Relaxed structures from a DFT study of these cases:
- an O vacancy with added F near the interface of SiO2 on the polar faces of GaN
- an O vacancy near the interface of SiO2 on the polar faces of GaN

They can include metastable forms and reference structures, such as a clean host or a free molecule. Learned potentials proposed many of the starting structures, and made any amorphous part.

A periodic cell (FGa79H6N75O73Si33, charge -1), relaxed in r2SCAN:
267
Lattice="11.4786 0 0 -0.4415 11.4701 0 0.483 -0.349 25.1699" pbc="T T T"
N 2.303 8.883 0.43
N 8.46 7.203 0.542
N 4.6 11.133 0.61
N 9.388 4.198 0.728
N 3.224 5.764 0.734
N 0.12 6.506 0.719
N 5.408 8.032 0.695
N 1.909 0.496 0.829
N 6.257 4.904 0.787
N 10.712 9.582 0.833
N 10.318 1.199 0.905
N 7.204 1.942 0.923
N 1.014 3.496 0.854
N 7.73 10.369 0.864
N 4.107 2.746 0.987
Ga 4.068 9.37 1.217
Ga 8.023 5.443 1.299
Ga 1.879 7.097 1.259
Ga 10.255 7.754 1.259
Ga 7.201 8.563 1.329
Ga 1.034 10.126 1.299
Ga 6.766 0.129 1.389
Ga 3.723 0.904 1.352
Ga 8.987 2.441 1.442
Ga 2.762 4.023 1.444
Ga 11.129 4.764 1.364
Ga 4.999 6.226 1.386
Ga 0.57 1.723 1.481
Ga 5.881 3.199 1.539
Ga 9.461 10.908 1.502
N 4.089 9.335 3.223
N 3.678 0.906 3.336
N 11.146 4.741 3.326
N 8.059 5.508 3.282
N 4.984 6.274 3.327
N 1.895 7.067 3.251
N 10.248 7.792 3.251
N 7.186 8.55 3.287
N 1.02 10.092 3.273
N 6.75 0.134 3.353
N 0.583 1.694 3.412
N 8.953 2.45 3.399
N 2.764 3.997 3.378
N 9.418 10.86 3.427
N 5.866 3.205 3.455
Ga 0.118 6.539 3.905
Ga 8.505 7.277 3.943
Ga 5.41 8.067 3.927
Ga 2.344 8.837 3.926
Ga 10.745 9.557 3.945
Ga 1.91 0.394 3.962
Ga 10.292 1.185 4.025
Ga 7.191 1.912 4.014
Ga 4.08 2.695 4.005
Ga 0.997 3.488 3.995
Ga 9.377 4.252 3.97
Ga 6.312 5.011 3.989
Ga 3.21 5.79 3.95
Ga 7.634 10.329 3.973
Ga 4.542 11.095 3.962
N 1.891 0.39 5.919
N 0.993 3.47 5.928
N 9.368 4.252 5.921
N 6.299 5.011 5.936
N 3.223 5.773 5.897
N 0.122 6.531 5.879
N 8.5 7.287 5.906
N 5.42 8.061 5.9
N 2.345 8.84 5.891
N 10.746 9.566 5.901
N 7.631 10.332 5.931
N 4.541 11.099 5.928
N 10.284 1.172 5.974
N 7.17 1.922 5.951
N 4.071 2.702 5.957
Ga 8.935 2.458 6.541
Ga 11.145 4.739 6.531
Ga 1.902 7.05 6.503
Ga 10.266 7.801 6.536
Ga 9.411 10.827 6.546
Ga 6.75 0.135 6.574
Ga 3.647 0.901 6.559
Ga 0.592 1.68 6.568
Ga 5.853 3.222 6.557
Ga 2.745 4.003 6.557
Ga 8.05 5.517 6.593
Ga 4.978 6.282 6.574
Ga 7.182 8.556 6.573
Ga 4.106 9.321 6.574
Ga 1.012 10.091 6.577
N 1.924 7.05 8.429
N 6.755 0.139 8.532
N 3.637 0.903 8.51
N 0.601 1.671 8.524
N 8.912 2.453 8.468
N 5.837 3.228 8.502
N 2.712 4.013 8.497
N 11.136 4.715 8.473
N 4.982 6.276 8.537
N 10.255 7.802 8.488
N 7.189 8.56 8.537
N 4.119 9.318 8.547
N 9.427 10.812 8.496
N 8.028 5.511 8.556
N 1.01 10.095 8.554
Ga 10.262 1.175 9.017
Ga 0.153 6.523 8.993
Ga 7.155 1.949 9.139
Ga 4.043 2.73 9.068
Ga 9.367 4.22 9.128
Ga 2.329 8.798 9.146
Ga 4.536 11.132 9.137
Ga 1.902 0.401 9.234
Ga 0.971 3.461 9.189
Ga 6.258 4.983 9.234
Ga 3.206 5.775 9.177
Ga 8.504 7.288 9.197
Ga 5.45 8.032 9.21
Ga 10.741 9.544 9.209
Ga 7.667 10.343 9.173
N 10.222 1.185 10.891
N 3.976 2.76 10.949
N 0.217 6.522 10.853
N 7.11 1.956 11.088
N 9.349 4.203 11.064
N 3.215 5.767 11.099
N 2.364 8.797 11.092
N 7.73 10.367 11.119
N 4.521 11.149 11.118
N 0.892 3.43 11.21
N 6.21 4.948 11.236
N 8.498 7.273 11.17
N 5.473 8.052 11.225
N 10.78 9.485 11.244
N 1.919 0.411 11.281
Ga 4.115 9.338 11.504
Ga 11.099 4.845 11.597
Ga 6.789 0.158 11.71
Ga 0.421 1.571 11.711
Ga 8.911 2.415 11.67
Ga 5.704 3.118 11.737
Ga 10.341 7.591 11.669
Ga 9.527 10.907 11.681
Ga 3.736 1.051 11.76
Ga 2.71 4.001 11.798
Ga 8.007 5.45 11.755
Ga 1.881 6.999 11.784
Ga 4.913 6.259 11.942
Ga 7.258 8.617 11.891
Ga 1.085 10.038 11.914
O 10.614 6.057 13.029
O 10.959 0.321 13.175
O 4.823 2.028 13.212
H 2.724 3.94 13.322
H 1.637 6.92 13.286
O 6.628 -0.161 13.448
O 8.919 1.962 13.422
O 8.171 5.311 13.539
O 7.369 8.934 13.682
O 1.469 9.809 13.653
O 4.851 6.299 13.76
Si 9.601 5.558 14.219
Si 9.821 0.915 14.251
Si 7.054 10.355 14.413
O 3.261 8.109 14.701
O 8.497 11.102 14.726
Si 4.927 2.433 14.817
O 6.053 3.623 14.802
O 10.148 4.192 14.848
Si 2.392 9.465 14.92
O 3.499 10.66 15.02
Si 3.968 6.692 15.059
O 2.83 5.534 15.3
O 9.657 6.774 15.277
O 10.602 1.669 15.443
O 3.509 2.967 15.376
O 0.982 3.539 15.629
O 5.406 1.211 15.745
O 6.08 10.255 15.715
Si 10.902 3.206 15.891
Si 2.475 4.084 15.945
O 7.368 5.841 15.974
Si 4.715 11.093 16.01
Si 6.747 4.326 16.099
O 1.526 9.311 16.252
Si 8.523 6.923 16.411
O 4.81 6.881 16.464
O 7.854 3.295 16.649
O 8.192 8.503 16.564
O 10.533 9.786 16.903
O 5.543 4.506 17.173
O 10.312 3.404 17.391
O 2.509 4.237 17.526
Si 0.543 9.461 17.52
Si 9.028 9.582 17.468
O 4.244 10.821 17.522
O 8.171 10.946 17.626
Si 5.253 5.995 17.778
O 9.095 6.453 17.846
Si 8.797 3.197 17.981
O 0.482 8.012 18.282
O 1.095 10.601 18.494
O 6.591 6.429 18.625
O 8.576 1.805 18.73
O 4.03 5.944 18.818
Si 8.096 0.288 18.949
Si 2.757 4.932 18.948
O 8.317 4.334 19.03
Si 8.107 5.936 19.028
O 9.201 9.034 18.98
Si 4.945 -0.216 19.065
O 6.512 0.167 19.153
O 4.099 1.132 19.393
O 1.498 5.816 19.424
F 5.594 3.177 19.651
Si 0.946 7.32 19.67
Si 1.182 -0.059 19.929
O 1.079 1.466 19.866
O 3.107 3.717 19.931
O 4.106 9.992 20.018
Si 4.202 2.565 20.131
O 2.123 8.211 20.312
Si 9.438 9.954 20.312
O 8.326 11.127 20.284
O 10.889 10.551 20.429
O 8.553 6.493 20.467
O 11.155 7.144 20.687
Si 2.837 9.529 20.941
O 1.852 10.787 21.022
Si 9.678 7.303 21.303
O 9.231 8.846 21.469
O 4.319 2.407 21.72
O 5.428 0.083 22.361
O 3.233 9.019 22.469
O 9.64 6.714 22.843
Si 4.95 1.52 22.868
O 5.748 8.954 23.4
O 1.126 7.666 23.511
O 4.939 4.459 23.57
O 11.086 4.583 23.577
O 2.338 5.05 23.579
O 6.134 2.226 23.743
O 9.755 2.232 23.66
O 8.387 4.451 23.679
O 6.967 6.55 23.679
O 7.813 -0.259 23.825
O 1.117 1.248 23.772
O 4.281 6.914 23.794
Si 2.275 8.748 23.754
O 9.933 10.638 23.834
Ga 5.626 10.688 23.787
O 3.706 1.085 23.899
Ga 0.772 5.915 23.916
O 8.33 8.61 23.897
O 1.601 10.235 23.883
Ga 6.633 4.025 24.016
Si 8.527 7.019 23.968
Ga 10.857 0.892 24.078
Si 9.807 3.774 24.071
Si 3.787 5.389 24.105
Si 5.736 7.561 24.09
Si 2.324 0.321 24.221
Si 8.467 10.155 24.256
H 1.505 3.095 24.999
H 11.132 9.357 24.987
H 7.636 1.575 25.067
H 4.682 2.43 25.143

A periodic cell (FGa79H6N75O73Si33, charge -1), relaxed in r2SCAN:
267
Lattice="11.4786 0 0 -0.4415 11.4701 0 0.483 -0.349 25.1699" pbc="T T T"
N 8.444 7.209 0.508
N 2.281 8.853 0.453
N 4.575 11.117 0.611
N 9.361 4.19 0.705
N 6.23 4.887 0.749
N 3.201 5.738 0.729
N 0.098 6.485 0.724
N 5.394 8.015 0.697
N 10.691 9.569 0.835
N 1.868 0.468 0.86
N 10.296 1.196 0.908
N 7.178 1.931 0.902
N 0.991 3.475 0.854
N 7.703 10.362 0.85
N 4.093 2.73 0.976
Ga 4.055 9.353 1.222
Ga 3.7 0.888 1.349
Ga 7.995 5.442 1.265
Ga 1.859 7.067 1.271
Ga 10.234 7.741 1.256
Ga 7.183 8.555 1.324
Ga 1.009 10.097 1.327
Ga 6.739 0.118 1.385
Ga 8.959 2.437 1.435
Ga 2.744 4.001 1.444
Ga 11.103 4.746 1.363
Ga 4.979 6.207 1.376
Ga 0.543 1.71 1.504
Ga 5.863 3.193 1.529
Ga 9.435 10.897 1.494
N 10.233 7.781 3.248
N 4.074 9.322 3.225
N 6.734 0.125 3.348
N 3.661 0.895 3.335
N 11.129 4.729 3.323
N 8.041 5.502 3.258
N 4.968 6.261 3.318
N 1.88 7.052 3.256
N 7.173 8.541 3.281
N 1.004 10.076 3.289
N 0.565 1.683 3.425
N 8.934 2.442 3.39
N 5.851 3.196 3.443
N 2.748 3.983 3.376
N 9.401 10.851 3.42
Ga 0.101 6.528 3.907
Ga 8.489 7.267 3.939
Ga 5.397 8.055 3.925
Ga 2.331 8.821 3.935
Ga 1.895 0.382 3.97
Ga 10.271 1.175 4.027
Ga 7.174 1.904 4.011
Ga 4.066 2.683 4.005
Ga 0.981 3.479 4
Ga 9.357 4.245 3.963
Ga 6.299 5.003 3.982
Ga 3.198 5.777 3.951
Ga 10.725 9.546 3.951
Ga 7.619 10.32 3.973
Ga 4.527 11.084 3.962
N 1.881 0.383 5.923
N 7.161 1.916 5.947
N 0.982 3.464 5.93
N 9.357 4.247 5.913
N 6.29 5.006 5.929
N 3.215 5.767 5.897
N 0.112 6.526 5.88
N 8.491 7.281 5.902
N 5.411 8.054 5.897
N 2.336 8.833 5.897
N 10.735 9.56 5.904
N 7.622 10.325 5.929
N 4.532 11.092 5.927
N 10.273 1.165 5.973
N 4.062 2.695 5.955
Ga 8.926 2.454 6.54
Ga 11.134 4.734 6.532
Ga 1.893 7.043 6.508
Ga 10.257 7.795 6.541
Ga 6.742 0.129 6.574
Ga 3.638 0.893 6.562
Ga 0.582 1.674 6.571
Ga 5.845 3.218 6.555
Ga 2.736 3.998 6.558
Ga 8.041 5.512 6.592
Ga 4.97 6.276 6.575
Ga 7.173 8.549 6.575
Ga 4.099 9.314 6.579
Ga 1.002 10.084 6.584
Ga 9.402 10.82 6.552
N 1.92 7.05 8.434
N 6.754 0.136 8.529
N 3.634 0.899 8.51
N 0.598 1.667 8.524
N 8.912 2.452 8.465
N 5.836 3.227 8.498
N 2.706 4.012 8.496
N 11.131 4.715 8.472
N 4.978 6.274 8.536
N 10.252 7.802 8.493
N 7.185 8.557 8.539
N 9.427 10.808 8.499
N 8.025 5.51 8.552
N 4.116 9.316 8.551
N 1.006 10.093 8.561
Ga 10.26 1.171 9.022
Ga 0.149 6.522 8.999
Ga 7.155 1.947 9.136
Ga 4.039 2.728 9.061
Ga 9.364 4.22 9.13
Ga 4.536 11.13 9.141
Ga 1.9 0.399 9.244
Ga 0.965 3.458 9.192
Ga 6.256 4.983 9.235
Ga 3.203 5.774 9.181
Ga 8.502 7.285 9.202
Ga 5.447 8.029 9.217
Ga 2.326 8.798 9.157
Ga 10.74 9.544 9.225
Ga 7.666 10.34 9.176
N 10.226 1.184 10.894
N 3.979 2.766 10.938
N 0.217 6.526 10.858
N 7.12 1.959 11.079
N 9.35 4.208 11.063
N 3.216 5.771 11.102
N 2.367 8.804 11.104
N 7.739 10.367 11.119
N 4.53 11.152 11.122
N 0.889 3.431 11.208
N 6.214 4.955 11.235
N 8.502 7.273 11.172
N 5.475 8.052 11.234
N 1.928 0.413 11.288
N 10.79 9.491 11.273
Ga 4.12 9.343 11.516
Ga 11.099 4.847 11.603
Ga 6.799 0.164 11.712
Ga 0.425 1.574 11.732
Ga 8.917 2.419 11.667
Ga 5.714 3.126 11.726
Ga 10.343 7.592 11.683
Ga 9.534 10.915 11.696
Ga 3.748 1.06 11.751
Ga 2.709 4.001 11.791
Ga 8.01 5.452 11.764
Ga 1.882 7.002 11.79
Ga 7.265 8.619 11.896
Ga 4.913 6.258 11.953
Ga 1.1 10.045 11.95
O 10.614 6.059 13.037
O 11.018 0.388 13.178
O 4.885 2.077 13.186
H 2.712 3.935 13.311
H 1.633 6.938 13.291
O 6.667 -0.157 13.448
O 8.952 1.996 13.425
O 8.175 5.313 13.549
O 7.392 8.926 13.683
O 1.525 9.827 13.69
O 4.846 6.267 13.774
Si 9.601 5.569 14.233
Si 9.852 0.947 14.253
Si 7.102 10.36 14.407
O 3.267 8.078 14.729
O 8.566 11.088 14.651
Si 4.966 2.456 14.8
O 6.115 3.621 14.865
O 10.158 4.22 14.886
Si 2.472 9.478 14.943
O 3.619 10.613 15.022
Si 3.962 6.659 15.074
O 3.529 2.999 15.297
O 2.784 5.538 15.284
O 9.653 6.792 15.282
O 10.58 1.688 15.484
O 0.988 3.507 15.608
O 5.343 1.201 15.686
O 6.167 10.266 15.725
Si 10.903 3.225 15.922
Si 2.476 4.069 15.893
O 7.357 5.875 16.004
Si 4.806 11.099 16.045
Si 6.813 4.323 16.16
O 1.664 9.402 16.325
Si 8.534 6.938 16.435
O 4.778 6.791 16.503
O 8.248 8.516 16.635
O 7.998 3.399 16.71
O 10.631 9.727 16.8
O 5.622 4.446 17.264
F 7.003 1.046 17.512
O 10.409 3.436 17.456
O 2.56 4.166 17.478
Si 0.592 9.459 17.512
Si 9.145 9.61 17.469
O 4.321 10.772 17.544
O 8.33 10.959 17.599
Si 5.268 5.936 17.821
O 9.117 6.455 17.863
Si 8.883 3.223 18.078
O 0.618 8.029 18.298
O 0.997 10.659 18.545
Si 7.948 0.395 18.749
O 6.592 6.429 18.658
O 8.76 1.859 18.886
Si 2.765 4.832 18.915
O 4.05 5.828 18.874
O 9.515 9.143 18.986
O 8.376 4.381 19.122
Si 8.125 5.977 19.057
Si 4.553 11.152 19.111
O 1.47 5.702 19.341
O 4.129 1.048 19.368
O 6.521 -0.102 19.474
Si 0.983 7.216 19.651
O 3.04 3.577 19.869
Si 1.265 -0.201 20.049
O 4.016 9.875 20.003
O 8.288 11.183 20.14
O 1.715 1.353 20.197
Si 3.204 2.025 20.259
Si 9.455 10.146 20.284
O 2.212 7.969 20.372
O 8.538 6.663 20.452
O 10.797 11.031 20.516
O 11.176 7.11 20.649
Si 2.873 9.311 20.982
O 1.758 10.471 21.101
Si 9.716 7.415 21.271
O 9.424 8.996 21.447
O 3.926 2.187 21.703
O 5.3 0.014 22.349
O 3.248 8.906 22.527
Si 4.811 1.462 22.816
O 9.633 6.775 22.801
O 5.727 8.948 23.419
O 4.893 4.44 23.527
O 11.039 4.595 23.546
O 1.084 7.657 23.538
O 6.035 2.216 23.587
O 9.761 2.224 23.631
O 8.344 4.406 23.638
O 2.305 5.047 23.572
O 1.109 1.197 23.744
O 6.962 6.551 23.664
O 7.771 -0.243 23.818
O 4.275 6.889 23.814
O 8.295 8.636 23.844
Si 2.262 8.701 23.802
O 9.904 10.643 23.846
Ga 5.589 10.688 23.771
Ga 0.737 5.904 23.923
Si 8.517 7.052 23.929
O 1.611 10.198 23.896
O 3.686 1.032 23.981
Si 9.773 3.764 24.047
Ga 6.587 3.985 23.963
Ga 10.843 0.887 24.092
Si 3.759 5.371 24.099
Si 5.726 7.548 24.094
Si 8.43 10.17 24.242
Si 2.295 0.278 24.266
H 7.628 1.548 25.046
H 1.486 3.07 25.001
H 11.121 9.341 24.988
H 4.655 2.406 25.131

A periodic cell (FGa79H6N75O73Si33, net moment 1 μB), relaxed in r2SCAN:
267
Lattice="11.4786 0 0 -0.4415 11.4701 0 0.483 -0.349 25.1699" pbc="T T T"
N 2.281 8.869 0.432
N 8.444 7.225 0.504
N 4.57 11.138 0.597
N 9.364 4.202 0.702
N 6.232 4.897 0.744
N 3.202 5.749 0.733
N 0.1 6.5 0.722
N 5.396 8.028 0.698
N 1.885 0.488 0.805
N 0.993 3.487 0.846
N 10.696 9.588 0.818
N 7.7 10.371 0.832
N 10.297 1.206 0.903
N 7.181 1.941 0.893
N 4.092 2.734 0.955
Ga 4.056 9.368 1.214
Ga 7.996 5.452 1.266
Ga 1.861 7.08 1.271
Ga 10.238 7.757 1.254
Ga 7.183 8.566 1.328
Ga 1.015 10.119 1.309
Ga 6.738 0.13 1.381
Ga 3.702 0.9 1.358
Ga 8.96 2.449 1.436
Ga 2.747 4.008 1.44
Ga 11.106 4.757 1.363
Ga 4.981 6.217 1.377
Ga 0.552 1.717 1.485
Ga 5.861 3.201 1.52
Ga 9.433 10.907 1.486
N 10.234 7.788 3.244
N 4.074 9.329 3.219
N 6.734 0.13 3.342
N 3.661 0.901 3.333
N 11.13 4.733 3.322
N 8.042 5.507 3.258
N 4.97 6.265 3.319
N 1.881 7.058 3.255
N 7.174 8.547 3.281
N 1.006 10.086 3.272
N 0.569 1.685 3.41
N 8.934 2.447 3.389
N 5.85 3.2 3.436
N 2.751 3.985 3.372
N 9.399 10.855 3.412
Ga 0.102 6.533 3.906
Ga 8.49 7.271 3.939
Ga 5.396 8.059 3.925
Ga 2.331 8.828 3.93
Ga 10.726 9.552 3.943
Ga 1.895 0.388 3.969
Ga 10.273 1.179 4.021
Ga 7.173 1.909 4.011
Ga 4.068 2.689 4.008
Ga 0.983 3.481 3.998
Ga 9.358 4.25 3.965
Ga 6.299 5.005 3.984
Ga 3.199 5.779 3.953
Ga 7.618 10.325 3.973
Ga 4.527 11.088 3.962
N 1.882 0.382 5.923
N 7.158 1.915 5.949
N 0.984 3.462 5.93
N 9.356 4.245 5.917
N 6.289 5.001 5.933
N 3.214 5.761 5.901
N 0.112 6.522 5.88
N 8.49 7.277 5.904
N 5.41 8.049 5.9
N 2.336 8.829 5.895
N 10.734 9.558 5.899
N 7.62 10.323 5.93
N 4.531 11.09 5.928
N 10.272 1.164 5.969
N 4.064 2.693 5.958
Ga 8.924 2.45 6.542
Ga 11.134 4.73 6.534
Ga 1.892 7.037 6.508
Ga 10.256 7.791 6.539
Ga 9.401 10.819 6.546
Ga 6.74 0.128 6.576
Ga 3.639 0.893 6.565
Ga 0.58 1.672 6.57
Ga 5.844 3.215 6.566
Ga 2.737 3.992 6.566
Ga 8.039 5.508 6.597
Ga 4.969 6.27 6.58
Ga 7.173 8.545 6.576
Ga 4.098 9.31 6.578
Ga 1.001 10.08 6.578
N 1.918 7.034 8.438
N 6.752 0.129 8.536
N 3.635 0.893 8.518
N 0.595 1.659 8.526
N 8.907 2.443 8.471
N 5.832 3.217 8.516
N 2.709 3.998 8.51
N 11.13 4.704 8.478
N 4.977 6.26 8.547
N 10.25 7.789 8.495
N 7.184 8.545 8.545
N 9.423 10.8 8.498
N 8.02 5.498 8.562
N 4.117 9.305 8.555
N 1.005 10.083 8.557
Ga 10.257 1.163 9.021
Ga 0.146 6.51 9.004
Ga 7.152 1.939 9.147
Ga 4.041 2.717 9.088
Ga 9.361 4.209 9.135
Ga 2.323 8.784 9.148
Ga 4.534 11.12 9.142
Ga 1.898 0.389 9.235
Ga 0.965 3.448 9.196
Ga 3.202 5.76 9.191
Ga 8.501 7.269 9.206
Ga 5.447 8.014 9.218
Ga 10.736 9.533 9.211
Ga 7.663 10.33 9.172
Ga 6.254 4.971 9.255
N 10.223 1.17 10.897
N 0.209 6.506 10.869
N 3.982 2.744 10.977
N 7.116 1.942 11.101
N 9.347 4.191 11.072
N 3.214 5.749 11.118
N 2.362 8.781 11.097
N 7.734 10.35 11.12
N 4.528 11.132 11.131
N 0.892 3.416 11.219
N 8.501 7.247 11.187
N 5.474 8.03 11.248
N 1.924 0.397 11.28
N 6.209 4.935 11.271
N 10.783 9.474 11.263
Ga 4.115 9.321 11.498
Ga 11.095 4.825 11.61
Ga 6.794 0.141 11.711
Ga 0.426 1.559 11.724
Ga 8.916 2.403 11.675
Ga 10.339 7.578 11.679
Ga 9.534 10.898 11.68
Ga 3.738 1.03 11.768
Ga 5.71 3.099 11.763
Ga 2.706 3.983 11.819
Ga 8.011 5.427 11.79
Ga 1.877 6.983 11.791
Ga 7.266 8.599 11.887
Ga 1.093 10.03 11.915
Ga 4.905 6.24 11.979
O 10.622 6.013 13.065
O 11.024 0.368 13.181
O 4.854 2.003 13.254
H 2.71 3.922 13.346
H 1.628 6.916 13.294
O 8.978 2.002 13.444
O 6.695 -0.157 13.461
O 8.188 5.249 13.582
O 7.429 8.917 13.679
O 1.519 9.828 13.658
O 4.802 6.271 13.812
Si 9.875 0.939 14.252
Si 9.609 5.548 14.263
Si 7.141 10.348 14.391
O 8.585 11.089 14.692
O 3.169 8.029 14.78
Si 4.942 2.383 14.865
O 6.024 3.618 14.883
Si 2.45 9.469 14.906
O 10.162 4.241 15.009
O 3.647 10.574 14.958
Si 3.919 6.635 15.119
O 9.62 6.812 15.277
O 3.495 2.872 15.402
O 2.821 5.448 15.402
O 10.592 1.67 15.5
O 6.216 10.245 15.729
O 5.422 1.153 15.805
O 0.975 3.485 15.8
Si 10.88 3.19 16.001
Si 2.497 3.984 16.028
O 7.309 5.932 15.997
Si 4.816 11.015 15.994
Si 6.722 4.394 16.134
O 1.645 9.495 16.29
Si 8.504 6.984 16.421
O 4.734 6.867 16.543
O 8.282 8.587 16.631
O 7.873 3.413 16.688
O 10.621 9.931 16.795
O 5.556 4.524 17.255
Si 9.154 9.701 17.444
O 10.282 3.314 17.523
Si 0.604 9.693 17.477
O 4.353 10.568 17.494
O 2.631 4.073 17.621
O 8.321 11.076 17.622
Si 5.199 5.993 17.855
O 9.052 6.495 17.863
Si 8.728 3.251 18.056
O 0.559 8.367 18.406
O 1.076 10.954 18.393
O 6.533 6.477 18.685
O 8.34 1.873 18.796
O 4.046 2.432 18.855
Si 2.632 4.982 18.942
O 1.31 5.904 18.934
O 3.985 5.888 18.916
Si 8.154 0.289 18.971
O 9.479 9.253 18.975
O 8.297 4.411 19.116
Si 8.065 6.019 19.063
Si 4.717 10.699 19.056
O 6.645 -0.218 19.182
Si 0.912 7.321 19.579
F 4.245 0.372 19.654
Si 1.472 -0.122 19.974
O 4.293 9.422 19.971
O 1.887 1.418 20.235
Si 3.149 2.463 20.245
O 2.579 3.987 20.215
O 8.917 -0.219 20.309
Si 9.65 10.148 20.33
O 8.506 6.709 20.449
O 2.211 7.833 20.381
O 11.006 11.008 20.471
O 11.146 7.08 20.595
O 1.995 10.399 20.85
Si 2.988 9.134 20.933
Si 9.72 7.392 21.279
O 4.099 2.312 21.543
O 9.545 8.996 21.451
O 5.304 0.041 22.31
O 3.273 8.83 22.499
Si 4.839 1.522 22.73
O 9.627 6.764 22.794
O 5.718 8.976 23.43
O 6.076 2.231 23.524
O 4.884 4.428 23.542
O 11.043 4.616 23.543
O 1.071 7.687 23.53
O 9.762 2.246 23.615
O 8.35 4.434 23.636
O 2.307 5.068 23.573
O 1.091 1.199 23.708
O 6.96 6.572 23.656
O 7.765 -0.237 23.787
O 4.29 6.889 23.815
O 8.312 8.647 23.806
Si 2.274 8.709 23.784
O 1.696 10.239 23.799
Ga 5.572 10.726 23.765
O 9.892 10.666 23.817
O 3.656 1.144 23.855
Ga 0.742 5.924 23.928
Si 8.514 7.06 23.931
Si 9.777 3.785 24.046
Ga 6.592 3.997 23.958
Ga 10.834 0.906 24.098
Si 3.762 5.378 24.107
Si 5.728 7.568 24.097
Si 2.317 0.32 24.209
Si 8.424 10.18 24.228
H 7.634 1.56 25.036
H 1.489 3.093 24.991
H 11.117 9.351 24.97
H 4.634 2.403 25.108
